Relaxed structures from a DFT study of the reaction Si-CH3 + H2 → Si-H + CH4 of one molecule with one Si-CH3 bond in porous organosilicate glass (SiCOH) with two methyl groups to three Si (modelled as Si27C18O45H54)

They can include metastable forms, forms that only their symmetry keeps from distorting, and reference structures, such as a clean host or a free molecule. Many lattices were held, and may come from another functional. Learned potentials proposed many of the starting structures, and made any amorphous part.

A cell of the film with the gas or its products, at a minimum along the reaction's path (18 C, 56 H, 45 O and 27 Si atoms), relaxed in r2SCAN+rVV10:
146
Lattice="13.2797 -0.2623 0.3669 -0.2554 13.3476 0.0317 0.3638 0.0324 12.6453" pbc="T T T"
O 6.093 4.7 0.214
O 4.189 11.304 0.189
O 10.199 1.525 0.438
Si 6.697 3.221 0.385
O 8.289 3.326 0.633
O 5.095 8.896 0.645
O 3.387 0.329 0.686
O 4.189 6.443 0.705
O 6.755 10.91 0.724
Si 3.753 7.997 0.779
Si 12.037 4.615 1.093
O 11.694 8.331 1.211
Si 7.484 12.275 1.15
Si 12.134 12.291 1.169
Si 9.589 2.695 1.361
H 1.45 2.475 1.462
O 10.699 3.831 1.58
O 6.638 -0.015 1.657
O 6 2.535 1.674
H 3.037 3.197 1.713
H 12.563 1.276 1.824
H 0.658 5.914 1.867
O 12.086 10.856 1.911
C 2.32 2.478 2.125
O 0.592 9.246 2.137
Si 3.093 0.817 2.204
O 3.017 8.263 2.18
C 12.401 0.326 2.343
Si 12.304 9.32 2.33
O 8.554 11.961 2.319
Si 6.025 1.184 2.558
C 13.014 5.155 2.554
H 11.431 0.386 2.848
O 9.183 2.073 2.792
H 0.012 4.564 2.814
O 4.521 0.844 3.01
O 1.928 13.081 3.03
H 13.184 0.192 3.092
H 2.008 2.837 3.109
Si 1.913 9.063 3.062
H 12.439 5.861 3.163
O 2.522 10.528 3.43
O 11.534 9.037 3.725
O 6.906 1.389 3.898
Si 8.586 11.859 3.948
Si 8.515 1.516 4.162
H 6.866 10.125 4.197
H 6.152 11.737 4.248
Si 2.03 11.901 4.15
H 1.157 7.111 4.341
O 9.857 10.968 4.376
O 9.083 0.026 4.482
C 1.531 8.109 4.588
C 7.01 11.142 4.577
O 0.517 11.673 4.696
H 8.881 8.033 4.919
Si 10.686 9.691 4.945
H 11.61 -0.13 4.999
H 1.39 1.704 5.181
H 2.423 7.994 5.211
H 0.764 8.623 5.178
H 4.188 12.482 5.178
H 8.466 3.642 5.368
C 3.164 12.343 5.532
C 8.86 2.64 5.565
H 0.884 3.364 5.58
H 9.938 2.725 5.734
H 2.598 2.891 5.731
C 9.578 8.418 5.67
H 6.99 11.105 5.671
C 1.566 2.553 5.845
H 10.162 7.575 6.05
H 2.853 13.275 6.016
O 11.705 10.244 6.091
C 11.721 13.109 6.052
Si 12.675 11.544 6.229
H 12.584 0.637 6.267
H 3.16 11.554 6.291
H 8.4 2.266 6.484
H 8.997 8.827 6.502
H 10.853 13.106 6.718
H 1.39 2.247 6.878
O 0.137 11.731 7.319
H 10.295 1.845 8.043
H 11.726 2.884 8.039
H 3.041 3.828 8.132
H 1.841 0.207 8.3
H 6.263 0.64 8.414
H 4.511 4.687 8.6
Si 0.379 12.743 8.564
H 7.091 2.184 8.687
C 10.996 2.386 8.685
H 0.408 4.628 8.735
C 3.491 4.445 8.916
O 12.615 0.089 9.017
H 2.927 5.381 8.97
H 1.216 8.95 8.993
C 6.827 1.225 9.146
H 10.43 3.153 9.223
H 2.459 7.709 9.233
H 2.895 9.423 9.266
H 7.758 0.696 9.376
C 2.123 8.7 9.554
Si 11.791 1.209 9.852
O 0.565 11.88 9.919
H 6.245 5.877 9.995
C 13.383 4.62 10.123
H 12.317 4.868 10.107
H 0.642 5.785 10.063
H 11.456 7.533 10.223
H 5.042 7.137 10.322
H 5.357 9.747 10.251
O 4.449 2.24 10.394
H 6.422 11.161 10.375
Si 3.492 3.543 10.528
H 7.074 9.537 10.631
O 10.618 0.462 10.704
Si 5.863 1.494 10.686
C 5.831 6.527 10.773
C 6.202 10.175 10.798
O 12.826 1.926 10.878
O 1.992 3.062 10.921
Si 0.423 3.492 10.931
H 11.546 9.154 10.934
H 6.631 7.196 11.103
C 11.295 8.108 11.141
O 2.803 12.4 11.186
O 5.5 0.06 11.367
H 10.23 8.064 11.39
Si 1.808 8.764 11.368
Si 1.306 11.806 11.354
O 6.769 2.381 11.703
O 4.065 4.48 11.728
O 0.625 7.733 11.79
O 1.339 10.258 11.809
Si 5.208 5.536 12.198
O 3.16 8.365 12.161
Si 4.019 12.727 12.207
Si 10.386 0.169 12.276
Si 12.312 7.464 12.529
O 0.535 12.65 12.487
O 8.629 12.941 12.524
Si 5.825 10.346 12.592
O 13.29 3.645 12.812
O 11.919 5.919 12.844
O 11.2 12.433 12.832

A cell of the film after the reaction, with the volatile product taken out (17 C, 52 H, 45 O and 27 Si atoms), relaxed in r2SCAN+rVV10:
141
Lattice="13.2797 -0.2623 0.3669 -0.2554 13.3476 0.0317 0.3638 0.0324 12.6453" pbc="T T T"
O 6.065 4.688 0.185
O 4.196 11.306 0.235
Si 6.674 3.215 0.388
O 10.15 1.5 0.473
O 8.265 3.331 0.637
O 3.415 0.362 0.663
O 4.163 6.424 0.668
O 5.077 8.885 0.711
Si 3.736 7.977 0.783
O 6.747 10.894 0.813
Si 12.03 4.599 1.072
Si 12.123 12.283 1.124
Si 7.476 12.278 1.177
O 11.728 8.281 1.277
Si 9.563 2.7 1.37
H 1.429 2.444 1.506
O 10.685 3.828 1.557
O 6.633 0.005 1.655
O 5.979 2.548 1.689
H 12.562 1.265 1.777
H 0.655 5.894 1.844
H 2.985 3.185 1.88
O 12.051 10.844 1.856
Si 3.094 0.778 2.198
C 2.272 2.418 2.202
O 2.973 8.186 2.179
O 0.615 9.323 2.154
C 12.402 0.316 2.299
Si 12.316 9.337 2.347
O 8.564 12.019 2.344
C 13.013 5.132 2.531
Si 6.013 1.19 2.566
H 11.438 0.38 2.815
O 9.162 2.123 2.82
H 0.015 4.539 2.787
H 13.194 0.178 3.038
O 4.514 0.83 3.015
O 1.964 12.975 2.966
H 12.437 5.833 3.144
Si 1.918 9.031 3.078
H 1.911 2.687 3.199
O 2.613 10.45 3.479
O 11.562 9.092 3.757
O 6.891 1.391 3.908
Si 8.606 11.915 3.973
Si 2.087 11.844 4.133
Si 8.495 1.556 4.184
H 1.058 7.095 4.32
H 6.924 10.15 4.252
H 6.172 11.745 4.261
O 9.888 11.033 4.38
O 9.096 0.079 4.514
C 1.48 8.069 4.584
C 7.042 11.178 4.61
O 0.575 11.59 4.674
H 11.722 -0.087 4.926
H 8.917 8.081 4.938
Si 10.706 9.757 4.966
H 2.365 7.898 5.206
H 0.741 8.611 5.182
H 4.218 12.502 5.181
H 8.384 3.688 5.369
C 3.186 12.371 5.513
C 8.798 2.698 5.583
C 9.59 8.493 5.695
H 7.016 11.167 5.704
H 9.871 2.81 5.765
C 12.155 -0.151 5.924
H 3.109 -0.022 5.903
H 12.856 0.682 6.05
H 10.172 7.666 6.114
O 11.711 10.325 6.115
Si 12.746 11.58 6.199
H 3.167 11.626 6.315
H 8.334 2.324 6.5
H 8.983 8.918 6.501
H 11.347 -0.024 6.649
O 0.201 11.796 7.29
H 10.238 1.845 8.036
H 11.698 2.843 7.992
H 3.04 3.719 8.11
H 1.749 0.37 8.303
H 6.283 0.654 8.405
H 4.5 4.599 8.569
Si 0.36 12.8 8.553
H 7.075 2.212 8.705
C 10.964 2.378 8.657
H 0.395 4.617 8.72
C 3.48 4.358 8.883
H 2.91 5.291 8.908
O 12.522 0.035 9.031
H 1.217 8.892 8.982
C 6.832 1.24 9.148
H 10.426 3.171 9.187
H 2.445 7.64 9.246
H 2.903 9.349 9.242
H 7.775 0.728 9.372
C 2.123 8.642 9.546
Si 11.736 1.201 9.84
O 0.614 11.916 9.88
H 6.244 5.85 9.973
C 13.38 4.605 10.111
H 12.318 4.871 10.106
H 0.656 5.759 10.055
H 4.986 7.068 10.253
H 11.463 7.609 10.262
H 5.403 9.695 10.323
O 4.433 2.189 10.413
H 6.435 11.134 10.44
Si 3.473 3.492 10.514
O 10.544 0.505 10.706
Si 5.863 1.467 10.691
C 5.79 6.499 10.73
H 7.12 9.529 10.729
O 12.795 1.911 10.847
O 1.969 3.018 10.904
Si 0.405 3.466 10.91
C 6.231 10.15 10.874
H 11.587 9.209 11.017
H 6.555 7.207 11.06
C 11.319 8.162 11.196
O 2.827 12.378 11.196
Si 1.32 11.805 11.328
O 5.526 0.02 11.358
Si 1.813 8.752 11.359
H 10.255 8.13 11.451
O 6.755 2.355 11.72
O 4.036 4.453 11.699
O 0.644 7.721 11.818
O 1.323 10.25 11.758
Si 5.178 5.513 12.163
O 3.173 8.395 12.158
Si 4.04 12.716 12.215
Si 10.348 0.166 12.273
O 0.534 12.639 12.457
O 8.607 12.901 12.522
Si 12.331 7.461 12.561
Si 5.826 10.333 12.662
O 13.271 3.619 12.791
O 11.923 5.911 12.826
O 11.197 12.441 12.779

A cell of the film after the reaction, with the volatile product taken out (17 C, 52 H, 45 O and 27 Si atoms), relaxed in r2SCAN+rVV10:
141
Lattice="13.2797 -0.2623 0.3669 -0.2554 13.3476 0.0317 0.3638 0.0324 12.6453" pbc="T T T"
O 6.074 4.68 0.204
O 4.201 11.306 0.217
O 10.178 1.508 0.448
Si 6.687 3.206 0.382
O 8.279 3.323 0.62
O 3.409 0.356 0.65
O 4.183 6.427 0.68
O 5.092 8.888 0.69
Si 3.753 7.98 0.789
O 6.763 10.892 0.755
Si 12.035 4.595 1.086
Si 12.136 12.278 1.124
Si 7.484 12.27 1.152
O 11.736 8.282 1.273
Si 9.574 2.691 1.358
H 1.425 2.452 1.518
O 6.632 -0.018 1.639
O 10.688 3.824 1.569
O 5.998 2.528 1.68
H 12.572 1.262 1.77
H 2.995 3.186 1.85
H 0.661 5.88 1.864
O 12.075 10.841 1.859
O 0.635 9.308 2.142
Si 3.095 0.778 2.185
C 2.286 2.424 2.192
O 3.006 8.199 2.192
C 12.411 0.314 2.295
Si 12.336 9.331 2.343
O 8.561 11.993 2.323
C 13.013 5.129 2.548
Si 6.02 1.169 2.553
H 11.445 0.38 2.806
O 9.163 2.09 2.795
H 0.002 4.539 2.813
H 13.199 0.181 3.039
O 4.518 0.819 2.999
O 1.958 12.984 2.957
Si 1.935 9.037 3.078
H 1.951 2.7 3.197
H 12.439 5.841 3.152
O 2.614 10.465 3.476
O 11.589 9.082 3.756
O 6.899 1.36 3.897
Si 8.605 11.888 3.952
Si 2.079 11.856 4.127
Si 8.504 1.527 4.165
H 6.9 10.142 4.235
H 1.086 7.1 4.328
H 6.172 11.749 4.257
O 9.881 10.997 4.356
O 9.107 0.051 4.493
C 1.494 8.082 4.587
C 7.036 11.168 4.595
O 0.565 11.596 4.66
H 11.707 -0.088 4.924
H 8.942 8.046 4.926
Si 10.715 9.739 4.956
H 2.372 7.928 5.222
H 0.739 8.621 5.17
H 4.203 12.523 5.185
H 8.405 3.66 5.351
C 3.168 12.396 5.51
C 8.816 2.669 5.563
H 9.889 2.776 5.742
C 9.614 8.462 5.684
H 7.018 11.153 5.69
C 12.144 -0.152 5.921
H 3.088 0.01 5.882
H 12.843 0.684 6.046
H 10.204 7.638 6.097
O 11.705 10.328 6.108
Si 12.74 11.581 6.19
H 3.139 11.665 6.323
H 8.352 2.295 6.48
H 9.006 8.878 6.492
H 11.337 -0.027 6.648
O 0.204 11.794 7.278
H 10.258 1.857 8.04
H 11.709 2.868 8.009
H 3.049 3.754 8.115
H 1.793 0.333 8.301
H 6.27 0.64 8.402
Si 0.381 12.792 8.543
H 4.508 4.63 8.585
H 7.065 2.2 8.678
C 10.98 2.388 8.668
H 0.402 4.633 8.74
C 3.487 4.386 8.894
H 2.916 5.319 8.928
O 12.564 0.06 9.014
H 1.245 8.856 8.98
C 6.825 1.234 9.134
H 10.435 3.17 9.207
H 2.486 7.624 9.267
H 2.922 9.339 9.252
H 7.769 0.723 9.356
C 2.148 8.624 9.555
Si 11.762 1.205 9.837
O 0.609 11.901 9.872
H 6.317 5.832 10.019
C 13.381 4.613 10.131
H 12.317 4.871 10.121
H 0.647 5.77 10.082
H 5.045 7.05 10.24
H 11.463 7.579 10.267
H 5.367 9.695 10.293
O 4.439 2.204 10.406
H 6.407 11.13 10.398
Si 3.481 3.508 10.52
O 10.577 0.484 10.695
Si 5.864 1.473 10.68
H 7.089 9.522 10.676
C 5.836 6.491 10.75
C 6.204 10.146 10.834
O 12.811 1.913 10.857
O 1.98 3.034 10.914
Si 0.413 3.471 10.924
H 11.593 9.187 11.002
H 6.589 7.205 11.095
C 11.321 8.143 11.194
O 2.828 12.374 11.18
O 5.522 0.027 11.347
Si 1.322 11.797 11.318
Si 1.82 8.743 11.364
H 10.258 8.117 11.45
O 6.762 2.358 11.707
O 4.049 4.463 11.707
O 0.647 7.714 11.814
O 1.329 10.243 11.753
Si 5.196 5.515 12.177
O 3.174 8.387 12.173
Si 4.038 12.716 12.2
Si 10.37 0.164 12.263
O 0.539 12.635 12.447
O 8.621 12.918 12.513
Si 12.336 7.453 12.562
Si 5.828 10.332 12.627
O 13.278 3.615 12.807
O 11.929 5.905 12.839
O 11.202 12.432 12.788

A cell of the film after the gas was taken out (18 C, 54 H, 45 O and 27 Si atoms), relaxed in r2SCAN+rVV10:
144
Lattice="13.2797 -0.2623 0.3669 -0.2554 13.3476 0.0317 0.3638 0.0324 12.6453" pbc="T T T"
O 4.117 11.44 0.152
Si 6.636 3.308 0.302
O 10.115 1.586 0.426
O 3.333 0.5 0.541
O 8.227 3.413 0.548
O 4.169 6.531 0.621
Si 3.68 8.066 0.719
O 4.987 9.021 0.654
O 6.675 11.01 0.695
Si 11.968 4.684 0.986
Si 12.052 12.352 1.029
Si 7.408 12.386 1.078
O 11.634 8.352 1.168
Si 9.512 2.79 1.308
H 1.326 2.541 1.436
O 10.631 3.921 1.505
O 6.564 0.108 1.563
O 5.932 2.656 1.606
H 12.503 1.325 1.713
H 0.604 6.006 1.719
H 2.873 3.299 1.816
O 11.979 10.908 1.751
Si 3.016 0.885 2.086
C 2.174 2.514 2.125
O 2.889 8.25 2.103
O 0.521 9.365 2.059
C 12.337 0.37 2.221
Si 12.227 9.399 2.244
O 8.493 12.11 2.243
C 12.969 5.241 2.424
Si 5.943 1.293 2.474
H 11.373 0.432 2.736
O 9.088 2.224 2.756
O 1.902 13.058 2.833
O 4.436 0.941 2.902
H 13.127 0.217 2.96
H 12.396 5.949 3.033
Si 1.827 9.101 2.987
H 1.815 2.756 3.131
H 13.263 4.398 3.056
O 2.515 10.53 3.356
O 11.468 9.16 3.651
O 6.812 1.475 3.825
Si 8.536 11.996 3.871
Si 2.022 11.934 4.007
Si 8.415 1.638 4.109
H 6.858 10.223 4.141
H 6.106 11.818 4.134
H 0.982 7.181 4.262
O 9.822 11.12 4.28
O 9.017 0.159 4.422
C 1.396 8.163 4.51
C 6.971 11.252 4.496
O 0.517 11.715 4.579
H 11.652 0.014 4.866
H 8.827 8.188 4.878
Si 10.637 9.843 4.868
H 4.204 12.468 5.012
H 2.28 8.011 5.137
H 0.649 8.709 5.096
H 8.284 3.748 5.333
C 3.167 12.448 5.353
C 8.71 2.759 5.527
C 9.519 8.595 5.621
H 6.932 11.245 5.59
H 3.178 0.102 5.685
H 9.782 2.88 5.708
C 12.078 -0.069 5.866
H 12.766 0.772 6.017
H 10.099 7.761 6.031
O 11.662 10.408 6.001
Si 12.688 11.668 6.113
H 3.089 11.752 6.195
H 8.253 2.361 6.437
H 8.934 9.029 6.437
H 11.262 0.031 6.587
O 0.145 11.863 7.2
H 1.825 1.328 7.385
H 10.231 1.921 7.932
H 11.724 2.867 7.868
H 3.006 3.883 8.046
H 2.924 0.162 8.148
C 1.966 0.68 8.256
H 6.206 0.784 8.304
C 10.974 2.443 8.543
H 4.45 4.78 8.522
Si 0.31 12.848 8.484
H 7.001 2.34 8.607
H 0.337 4.715 8.642
C 3.431 4.522 8.827
H 2.848 5.447 8.859
H 1.157 8.997 8.918
O 12.447 0.051 8.984
C 6.761 1.366 9.046
H 2.035 1.311 9.148
H 10.462 3.266 9.051
H 2.374 7.73 9.161
H 2.847 9.435 9.177
H 7.705 0.851 9.258
C 2.062 8.731 9.475
Si 11.706 1.268 9.754
O 0.54 11.913 9.792
H 6.232 5.961 9.916
C 13.31 4.695 10.032
H 12.245 4.946 10.018
H 0.57 5.855 9.983
H 11.424 7.665 10.148
H 4.964 7.174 10.176
H 5.267 9.794 10.248
O 4.387 2.337 10.328
H 6.309 11.228 10.34
Si 3.429 3.64 10.45
O 10.489 0.641 10.639
Si 5.803 1.585 10.597
H 6.99 9.622 10.627
O 12.789 1.978 10.741
C 5.767 6.613 10.663
O 1.929 3.157 10.841
Si 0.35 3.557 10.827
C 6.106 10.248 10.783
H 11.545 9.27 10.891
H 6.527 7.326 10.995
C 11.27 8.226 11.075
O 2.745 12.474 11.094
O 5.437 0.133 11.238
Si 1.251 11.862 11.24
H 10.202 8.201 11.316
Si 1.758 8.82 11.29
O 6.708 2.441 11.64
O 3.995 4.586 11.644
O 0.579 7.796 11.737
O 1.297 10.32 11.714
Si 5.157 5.629 12.098
O 3.116 8.433 12.079
Si 3.955 12.836 12.107
Si 10.292 0.272 12.197
O 0.457 12.709 12.354
O 8.542 13.025 12.433
Si 12.261 7.531 12.457
Si 5.734 10.452 12.575
O 13.19 3.687 12.706
O 6.41 4.819 12.738
O 11.853 5.981 12.724
O 11.123 12.524 12.688

A cell of the film with the gas or its products, at a minimum along the reaction's path (18 C, 56 H, 45 O and 27 Si atoms), relaxed in r2SCAN+rVV10:
146
Lattice="13.2797 -0.2623 0.3669 -0.2554 13.3476 0.0317 0.3638 0.0324 12.6453" pbc="T T T"
Si 6.583 3.288 0.268
O 10.094 1.56 0.405
O 3.451 0.331 0.494
O 8.181 3.379 0.495
O 4.093 6.549 0.59
O 5.062 8.967 0.569
Si 3.694 8.11 0.701
H 2.266 10.826 0.821
O 6.761 10.931 0.822
Si 11.92 4.696 0.994
Si 7.462 12.342 1.135
Si 12.121 12.351 1.072
H 1.398 2.403 1.214
O 11.675 8.384 1.212
H 1.865 11.333 1.181
Si 9.47 2.771 1.266
O 10.572 3.919 1.456
O 6.599 0.072 1.555
O 5.905 2.605 1.567
H 12.525 1.345 1.711
H 2.924 3.173 1.653
H 0.55 5.955 1.781
O 12.097 10.922 1.828
C 2.209 2.396 1.947
Si 3.061 0.772 2.006
O 2.973 8.347 2.114
C 12.385 0.395 2.235
O 0.521 9.286 2.218
Si 12.256 9.399 2.324
O 8.542 12.141 2.318
Si 5.948 1.254 2.451
C 12.906 5.195 2.463
H 11.415 0.44 2.742
O 9.054 2.214 2.719
O 1.939 12.973 2.789
O 4.447 0.874 2.874
H 1.797 2.668 2.924
H 13.17 0.276 2.984
H 13.182 4.325 3.068
H 12.341 5.891 3.093
Si 1.875 9.051 3.082
O 2.491 10.478 3.568
O 11.416 9.188 3.689
O 6.795 1.475 3.81
Si 8.541 12.045 3.948
Si 8.393 1.676 4.099
Si 2.002 11.946 4.058
H 1.178 6.993 4.228
H 6.855 10.279 4.209
H 6.103 11.875 4.175
O 9.812 11.165 4.388
O 9.011 0.217 4.478
C 1.538 7.978 4.537
C 6.963 11.313 4.554
O 0.47 11.814 4.571
H 11.607 0.043 4.861
Si 10.627 9.869 4.933
H 8.802 8.232 4.965
H 2.44 7.84 5.141
H 4.168 12.497 5.064
H 8.276 3.845 5.218
H 0.77 8.437 5.171
C 3.125 12.546 5.384
C 8.67 2.856 5.471
H 3.17 0.237 5.62
H 6.909 11.319 5.647
H 9.738 2.958 5.683
C 9.515 8.623 5.697
C 12.002 -0.038 5.874
O 11.681 10.423 6.043
H 12.666 0.816 6.053
H 10.094 7.779 6.085
Si 12.657 11.725 6.125
H 3.006 11.928 6.281
H 8.174 2.513 6.384
H 8.952 9.055 6.53
H 11.163 0.039 6.569
O 0.15 11.95 7.192
H 1.861 1.413 7.354
H 10.072 1.937 8.013
H 11.486 2.997 7.97
H 2.99 3.914 7.996
H 6.148 1.019 8.146
H 2.928 0.242 8.155
C 1.975 0.773 8.236
H 4.372 4.889 8.504
Si 0.3 12.965 8.453
H 6.959 2.54 8.563
C 10.79 2.479 8.636
H 0.225 4.75 8.621
C 3.361 4.578 8.784
H 2.726 5.468 8.795
O 12.444 0.189 8.893
C 6.708 1.539 8.93
H 1.206 8.761 8.867
H 7.647 1 9.102
H 2.031 1.411 9.122
H 10.233 3.231 9.205
H 2.491 7.596 9.241
H 2.857 9.323 9.154
C 2.104 8.592 9.472
Si 11.647 1.299 9.758
O 0.479 12.061 9.785
H 0.487 5.902 9.948
H 6.224 5.946 9.926
C 13.221 4.738 10.015
H 12.155 4.985 10.024
H 5.844 9.712 10.14
H 4.976 7.184 10.168
H 11.43 7.717 10.195
O 4.32 2.39 10.272
Si 3.363 3.691 10.404
H 6.897 11.113 10.418
Si 5.748 1.649 10.492
O 10.519 0.537 10.653
O 12.715 2.028 10.746
C 5.761 6.606 10.668
O 1.865 3.203 10.794
Si 0.287 3.606 10.81
H 7.478 9.487 10.795
C 6.597 10.135 10.812
H 11.614 9.319 10.932
O 5.408 0.157 11.037
H 6.528 7.304 11.012
O 2.759 12.374 11.042
C 11.303 8.285 11.121
Si 1.228 11.865 11.196
Si 1.735 8.799 11.264
H 10.238 8.299 11.372
O 1.156 10.289 11.542
O 6.641 2.456 11.585
O 3.932 4.619 11.608
O 0.593 7.76 11.773
Si 4.034 12.757 11.965
Si 5.106 5.634 12.09
O 3.092 8.554 12.114
Si 10.324 0.211 12.22
O 0.51 12.702 12.373
Si 12.275 7.557 12.501
Si 5.948 10.368 12.518
O 4.704 11.405 12.517
O 8.589 12.928 12.464
O 13.162 3.733 12.697
O 6.333 4.799 12.754
O 11.816 6.022 12.768
O 11.173 12.497 12.753

A cell of the film with the gas or its products, at a minimum along the reaction's path (18 C, 56 H, 45 O and 27 Si atoms), relaxed in r2SCAN+rVV10:
146
Lattice="13.2797 -0.2623 0.3669 -0.2554 13.3476 0.0317 0.3638 0.0324 12.6453" pbc="T T T"
O 4.25 6.393 0.336
O 6.627 10.905 0.29
O 8.258 12.964 0.288
O 4.943 8.912 0.396
O 3.296 0.366 0.516
Si 3.686 7.895 0.459
O 10.3 1.517 0.663
O 11.648 8.589 0.69
Si 11.978 4.761 0.779
O 10.751 12.327 0.788
O 6.072 2.333 1.247
Si 9.544 2.846 1.185
O 10.59 4.051 1.227
Si 7.217 12.099 1.178
Si 12.302 12.202 1.252
H 0.983 2.156 1.437
H 2.436 3.153 1.55
H 0.616 5.972 1.602
O 6.005 13.074 1.633
O 2.919 7.996 1.866
O 0.412 8.711 1.939
Si 2.948 0.817 2.038
C 1.898 2.319 2.014
Si 12.28 9.179 2.048
O 12.517 10.777 1.97
H 12.883 -0.064 2.149
Si 5.896 1.138 2.311
C 12.96 5.221 2.26
O 7.928 11.475 2.486
O 8.988 2.614 2.683
O 4.366 1.113 2.806
H 13.214 4.324 2.834
Si 1.815 8.778 2.759
H 12.408 5.904 2.913
O 2.274 10.326 2.889
O 1.975 12.94 2.858
H 1.617 2.616 3.03
O 11.274 8.903 3.288
O 6.864 1.355 3.593
O 9.254 0.19 3.696
Si 8.462 1.61 3.841
Si 2.319 11.66 3.806
H 4.764 11.736 3.831
Si 8.645 11.947 3.869
O 10.025 11.123 4.039
H 12.268 -0.224 4.29
H 1.346 6.917 4.278
C 1.641 7.965 4.399
Si 10.767 9.773 4.57
C 3.978 11.8 4.591
H 12.308 3.036 4.888
H 2.581 7.99 4.96
H 8.795 8.379 5.009
H 0.873 8.47 4.994
O 1.182 11.561 4.955
H 4.097 12.75 5.122
H 0.527 3.926 5.254
H 4.13 10.982 5.303
C 7.546 11.672 5.325
H 6.678 12.337 5.294
O 12.058 10.239 5.44
H 7.176 10.643 5.365
C 12.246 13.114 5.389
C 8.724 2.323 5.51
H 13.208 0.581 5.552
H 8.201 3.276 5.626
C 9.659 8.718 5.588
H 9.789 2.489 5.7
C 12.743 3.48 5.785
H 11.578 -0.015 5.905
H 10.2 7.832 5.934
Si 12.966 11.501 5.913
H 12.244 4.425 6.005
H 8.348 1.634 6.274
H 8.091 11.87 6.256
H 9.297 9.255 6.47
H 12.617 2.792 6.623
H 1.551 1.175 7.094
O 13.089 11.433 7.537
H 2.42 13.292 7.729
H 2.907 3.808 7.843
C 1.777 0.52 7.943
H 5.923 0.438 8.121
H 6.899 1.912 8.246
H 4.381 4.676 8.284
H 10.966 2.784 8.397
H 0.213 4.4 8.385
Si 0.113 12.746 8.37
H 9.695 1.568 8.571
C 3.369 4.427 8.619
H 2.799 5.359 8.687
H 1.292 9.178 8.662
C 6.585 1.009 8.779
H 2.015 1.147 8.809
H 2.528 7.921 8.853
O 12.283 -0.013 8.961
H 7.476 0.405 8.979
H 2.96 9.631 9.011
C 10.445 2.147 9.118
C 2.183 8.89 9.23
H 0.453 5.67 9.604
H 6.363 5.715 9.684
O 0.458 11.861 9.693
H 9.912 2.792 9.825
C 13.213 4.466 9.758
H 12.139 4.683 9.759
H 11.314 7.461 9.825
H 5.124 6.964 9.914
Si 11.594 1.017 10.01
H 5.069 9.57 10.009
H 5.998 11.082 9.982
O 4.335 2.201 10.068
Si 3.408 3.525 10.23
H 6.817 9.543 10.281
Si 5.742 1.439 10.354
C 5.907 6.388 10.418
H 11.443 9.141 10.374
C 5.9 10.108 10.473
O 1.91 3.081 10.671
Si 0.326 3.462 10.679
C 11.187 8.123 10.687
O 12.776 1.827 10.78
H 6.681 7.086 10.752
H 10.131 8.115 10.973
Si 1.799 8.82 11.031
O 2.657 12.54 10.978
O 10.739 0.145 11.091
Si 1.206 11.832 11.118
O 5.389 0.082 11.178
O 6.743 2.358 11.249
O 0.542 7.833 11.3
O 4.055 4.434 11.408
O 1.388 10.296 11.59
Si 5.244 5.446 11.858
O 3.077 8.258 11.851
Si 3.89 12.775 12.008
Si 12.246 7.593 12.091
O 0.341 12.62 12.228
Si 5.634 10.338 12.281
O 13.209 3.765 12.512
O 11.889 6.079 12.538
Si 7.079 3.132 12.63
O 6.454 4.614 12.555
O 4.382 11.343 12.575
Si 10.414 0.085 12.669
O 8.682 3.223 12.823
